Relaxed crystal structures

Li14P2O3N6 (P-3), relaxed in r2SCAN+rVV10:
{"group": "P-3", "cell": {"a": 5.62, "c": 7.944}, "sites": [["Li", "2c", 0, 0, 0.2502], ["Li", "6g", 0.0466, 0.3534, 0.0892], ["Li", "6g", 0.0811, 0.7036, 0.4087], ["P", "2d", "1/3", "2/3", 0.7276], ["O", "1a", 0, 0, 0], ["O", "2d", "1/3", "2/3", 0.9478], ["N", "6g", 0.0691, 0.6938, 0.6748]]}

LiNO3 (R-3c), relaxed in r2SCAN+rVV10:
{"group": "R-3c", "cell": {"a": 4.648, "c": 14.77}, "sites": [["Li", "6b", 0, 0, 0], ["N", "6a", 0, 0, 0.25], ["O", "18e", 0.2691, 0, 0.25]]}

N2O5 (P63/mmc), relaxed in r2SCAN+rVV10:
{"group": "P6_3/mmc", "cell": {"a": 5.362, "c": 6.357}, "sites": [["N", "2b", 0, 0, 0.25], ["N", "2d", "1/3", "2/3", 0.75], ["O", "6h", 0.1351, 0.2702, 0.25], ["O", "4f", "1/3", "2/3", 0.5743]]}

P4O6 (P21/m), relaxed in r2SCAN+rVV10:
{"group": "P2_1/m", "cell": {"a": 6.221, "b": 7.691, "c": 6.604, "beta": 109.75}, "sites": [["P", "2e", 0.7595, 0.25, 1.014], ["P", "2e", 0.1613, 0.25, 0.8684], ["P", "4f", 0.7432, 0.4414, 0.6211], ["O", "2e", 0.0383, 0.25, 0.0537], ["O", "2e", 0.6698, 0.25, 0.5092], ["O", "4f", 0.682, 0.4144, 0.8432], ["O", "4f", 0.0241, 0.4142, 0.7193]]}

LiN3 (C2/m), relaxed in r2SCAN+rVV10:
{"group": "C2/m", "cell": {"a": 5.484, "b": 3.262, "c": 4.802, "beta": 104.15}, "sites": [["Li", "2a", 0, 0, 0], ["N", "2d", 0, 0.5, 0.5], ["N", "4i", 0.1179, 0.5, 0.7389]]}

PNO4 (P21/c), relaxed in r2SCAN+rVV10:
{"group": "P2_1/n", "cell": {"a": 11.558, "b": 4.466, "c": 6.108, "beta": 101.13}, "sites": [["P", "4e", 0.8331, 0.6297, 0.8073], ["O", "4e", 0.7932, 0.2859, 0.7745], ["O", "4e", 0.8793, 0.686, 1.0476], ["O", "4e", 0.9082, 0.6987, 0.6373], ["N", "4e", 0.0755, 0.7918, 0.7869], ["O", "4e", 0.1263, 0.8051, 0.6538]]}

Li24(PO3)(PO4)7 (Cm), relaxed in r2SCAN+rVV10:
{"group": "Im", "cell": {"a": 10.403, "b": 12.122, "c": 9.56, "beta": 89.97}, "sites": [["P", "2a", 0.412, 0, 0.01], ["P", "2a", 0.9112, 0, -0.0106], ["P", "2a", 0.4123, 0, 0.4838], ["P", "2a", 0.9123, 0, 0.4896], ["P", "4b", 0.0858, 0.2504, 0.2397], ["P", "4b", 0.5872, 0.2505, 0.24], ["Li", "2a", 0.077, 0, 0.2343], ["Li", "2a", 0.5881, 0, 0.23], ["Li", "2a", 0.0791, 0, 0.7349], ["Li", "2a", 0.5752, 0, 0.7401], ["Li", "4b", 0.4187, 0.2496, 0.4841], ["Li", "4b", 0.9197, 0.2509, 0.484], ["Li", "4b", 0.1641, 0.1232, 0.4844], ["Li", "4b", 0.6631, 0.1233, 0.4851], ["Li", "4b", 0.1633, 0.1227, 0.9847], ["Li", "4b", 0.6621, 0.1231, 0.9846], ["Li", "4b", 0.334, 0.1287, 0.2267], ["Li", "4b", 0.8359, 0.1276, 0.2353], ["Li", "4b", 0.3366, 0.1237, 0.741], ["Li", "4b", 0.835, 0.1263, 0.735], ["O", "2a", 0.0531, 0, 0.4382], ["O", "2a", 0.5531, 0, 0.432], ["O", "2a", 0.052, 0, 0.9384], ["O", "2a", 0.5525, 0, 0.9456], ["O", "2a", 0.9079, 0, 0.1509], ["O", "2a", 0.4088, 0, 0.645], ["O", "2a", 0.9099, 0, 0.6509], ["O", "4b", 0.4465, 0.25, 0.1879], ["O", "4b", 0.9448, 0.2513, 0.189], ["O", "4b", 0.0894, 0.2495, 0.4009], ["O", "4b", 0.5889, 0.2502, 0.4011], ["O", "4b", 0.3427, 0.1041, 0.4285], ["O", "4b", 0.8424, 0.1045, 0.4363], ["O", "4b", 0.3425, 0.1044, 0.944], ["O", "4b", 0.8417, 0.1047, 0.9361], ["O", "4b", 0.1547, 0.1455, 0.1855], ["O", "4b", 0.6567, 0.1459, 0.1865], ["O", "4b", 0.1573, 0.1451, 0.6867], ["O", "4b", 0.6557, 0.1451, 0.6865]]}

Li13(PNO3)(PO4)3 (Pm), relaxed in r2SCAN+rVV10:
{"group": "Pm", "cell": {"a": 10.49, "b": 6.042, "c": 4.938, "beta": 89.92}, "sites": [["P", "1a", 0.4115, 0, 0.309], ["P", "1a", 0.9174, 0, 0.1939], ["P", "1b", 0.5902, 0.5, 0.688], ["P", "1b", 0.0915, 0.5, 0.8446], ["N", "1a", 0.0612, 0, 0.2805], ["O", "1a", 0.5484, 0, 0.2017], ["O", "1b", 0.9565, 0.5, 0.7254], ["O", "1b", 0.4514, 0.5, 0.7955], ["O", "1b", 0.0908, 0.5, 0.1549], ["O", "1b", 0.5875, 0.5, 0.3749], ["O", "1a", 0.8984, 0, 0.8771], ["O", "1a", 0.4106, 0, 0.6226], ["O", "2c", 0.3372, 0.2053, 0.2031], ["O", "2c", 0.8406, 0.2085, 0.2999], ["O", "2c", 0.6586, 0.2915, 0.7919], ["O", "2c", 0.1643, 0.289, 0.745], ["Li", "1b", 0.4258, 0.5, 0.1979], ["Li", "1b", 0.9224, 0.5, 0.3061], ["Li", "1a", 0.5809, 0, 0.7939], ["Li", "1a", 0.048, 0, 0.6717], ["Li", "2c", 0.158, 0.2639, 0.3537], ["Li", "2c", 0.6698, 0.2506, 0.1951], ["Li", "2c", 0.8359, 0.2475, 0.6957], ["Li", "2c", 0.3444, 0.2587, 0.7956], ["Li", "1a", 0.1944, 0, 0.0183]]}

PNO5 (Pnma), relaxed in r2SCAN+rVV10:
{"group": "Pnma", "cell": {"a": 4.34, "b": 5.734, "c": 13.638}, "sites": [["P", "4c", 0.0763, 0.25, 0.1778], ["N", "4c", 0.4153, 0.25, 0.8892], ["O", "4c", 0.2217, 0.25, 0.2876], ["O", "4c", 0.3702, 0.25, 0.8086], ["O", "4c", 0.4311, 0.25, 0.971], ["O", "8d", 0.1385, 0.0248, 0.1273]]}

P8O19 (Pm), relaxed in r2SCAN+rVV10:
{"group": "Pm", "cell": {"a": 8.987, "b": 4.901, "c": 7.067, "beta": 89.43}, "sites": [["P", "1a", 0.243, 0, 0.318], ["P", "1a", 0.7574, 0, 0.2191], ["P", "1b", 0.7273, 0.5, 0.7204], ["P", "1b", 0.2263, 0.5, 0.8313], ["P", "1b", 0.3982, 0.5, 0.1911], ["P", "1b", 0.9013, 0.5, 0.3584], ["P", "1a", 0.5832, 0, 0.8614], ["P", "1a", 0.0859, 0, 0.6884], ["O", "1a", 0.6395, 0, 0.3587], ["O", "1b", 0.847, 0.5, 0.8549], ["O", "1b", 0.3468, 0.5, 0.6951], ["O", "1a", 0.2208, 0, 0.5497], ["O", "1a", 0.7186, 0, 1.0022], ["O", "1b", 0.7668, 0.5, 0.5009], ["O", "1b", 0.261, 0.5, 0.0496], ["O", "1b", 0.5479, 0.5, 0.1084], ["O", "1b", 0.053, 0.5, 0.4297], ["O", "1a", 0.4324, 0, 0.9378], ["O", "1a", 0.9354, 0, 0.6124], ["O", "2c", 0.3636, 0.2497, 0.3203], ["O", "2c", 0.8701, 0.2496, 0.2242], ["O", "2c", 0.6187, 0.2478, 0.727], ["O", "2c", 0.1167, 0.247, 0.8267]]}

P8O17 (Pm), relaxed in r2SCAN+rVV10:
{"group": "Pm", "cell": {"a": 9.278, "b": 4.905, "c": 6.944, "beta": 86.91}, "sites": [["P", "1a", 0.249, 0, 0.406], ["P", "1a", 0.0171, 0, 0.5717], ["P", "1b", 0.1418, 0.5, 0.7479], ["P", "1b", 0.2701, 0.5, 0.1434], ["P", "1a", 0.668, 0, 0.1526], ["P", "1a", 0.4888, 0, 0.8059], ["P", "1b", 0.6319, 0.5, 0.6531], ["P", "1b", 0.8033, 0.5, 0.2843], ["O", "2c", 0.2066, 0.2478, 0.256], ["O", "2c", 0.0407, 0.2472, 0.7301], ["O", "1b", 0.1647, 0.5, 0.9702], ["O", "1b", 0.2689, 0.5, 0.6137], ["O", "1b", 0.4252, 0.5, 0.09], ["O", "1a", 0.5585, 0, 0.308], ["O", "1a", 0.6219, 0, 0.9395], ["O", "1a", 0.3425, 0, 0.8886], ["O", "1b", 0.7534, 0.5, 0.7748], ["O", "1b", 0.6656, 0.5, 0.4268], ["O", "1b", 0.9428, 0.5, 0.3679], ["O", "2c", 0.7776, 0.2492, 0.1475], ["O", "2c", 0.5272, 0.2488, 0.6698]]}

P8O17 (Pm), relaxed in r2SCAN:
{"group": "Pm", "cell": {"a": 9.668, "b": 4.914, "c": 7.017, "beta": 86.89}, "sites": [["P", "1a", 0.249, 0, 0.406], ["P", "1a", 0.0319, 0, 0.5795], ["P", "1b", 0.1536, 0.5, 0.7541], ["P", "1b", 0.2659, 0.5, 0.1545], ["P", "1a", 0.6629, 0, 0.1734], ["P", "1a", 0.4945, 0, 0.8236], ["P", "1b", 0.6346, 0.5, 0.6715], ["P", "1b", 0.7956, 0.5, 0.3014], ["O", "2c", 0.1997, 0.2494, 0.2634], ["O", "2c", 0.0558, 0.2487, 0.734], ["O", "1b", 0.1729, 0.5, 0.9746], ["O", "1b", 0.2769, 0.5, 0.6238], ["O", "1b", 0.416, 0.5, 0.1144], ["O", "1a", 0.5588, 0, 0.3283], ["O", "1a", 0.6182, 0, 0.9624], ["O", "1a", 0.3527, 0, 0.8995], ["O", "1b", 0.7523, 0.5, 0.79], ["O", "1b", 0.6659, 0.5, 0.4476], ["O", "1b", 0.9315, 0.5, 0.3775], ["O", "2c", 0.7675, 0.2496, 0.1672], ["O", "2c", 0.5338, 0.2493, 0.6905]]}

P4O9 (Pm), relaxed in r2SCAN:
{"group": "Pm", "cell": {"a": 9.218, "b": 4.904, "c": 7.064, "beta": 87.88}, "sites": [["P", "1a", 0.235, 0, 0.381], ["P", "1a", 0.0069, 0, 0.5638], ["P", "1b", 0.1326, 0.5, 0.731], ["P", "1b", 0.2614, 0.5, 0.1231], ["P", "1a", 0.6539, 0, 0.1509], ["P", "1a", 0.4863, 0, 0.7948], ["P", "1b", 0.6331, 0.5, 0.6517], ["P", "1b", 0.7978, 0.5, 0.2819], ["O", "2c", 0.1983, 0.2467, 0.2339], ["O", "2c", 0.0309, 0.2455, 0.7142], ["O", "1b", 0.1565, 0.5, 0.9498], ["O", "1b", 0.2575, 0.5, 0.5979], ["O", "1b", 0.4169, 0.5, 0.0762], ["O", "1a", 0.5365, 0, 0.2922], ["O", "1a", 0.6137, 0, 0.9367], ["O", "1a", 0.3368, 0, 0.866], ["O", "1b", 0.7507, 0.5, 0.7808], ["O", "1b", 0.6679, 0.5, 0.4315], ["O", "1b", 0.9456, 0.5, 0.3434], ["O", "2c", 0.7619, 0.2503, 0.15], ["O", "2c", 0.5258, 0.2496, 0.6634], ["O", "1a", 0.8544, 0, 0.5079]]}

N2O5 (C2/c), relaxed in r2SCAN+rVV10:
{"group": "C2/c", "cell": {"a": 12.915, "b": 4.618, "c": 5.975, "beta": 108.82}, "sites": [["O", "4e", 0, 0.951, 0.25], ["N", "8f", 0.1035, 0.7754, 0.2977], ["O", "8f", 0.1705, 0.914, 0.2483], ["O", "8f", 0.1043, 0.5433, 0.3825]]}

Li2O2 (P63/mmc), relaxed in r2SCAN+rVV10:
{"group": "P6_3/mmc", "cell": {"a": 3.101, "c": 7.562}, "sites": [["Li", "2a", 0, 0, 0], ["Li", "2c", "1/3", "2/3", 0.25], ["O", "4f", "1/3", "2/3", 0.6489]]}

Li2O2 (P-62m), relaxed in r2SCAN:
{"group": "P-62m", "cell": {"a": 5.307, "c": 3.953}, "sites": [["Li", "3f", 0.3108, 0, 0], ["Li", "3g", 0.6448, 0, 0.5], ["O", "2e", 0, 0, 0.3097], ["O", "4h", "1/3", "2/3", 0.1916]]}
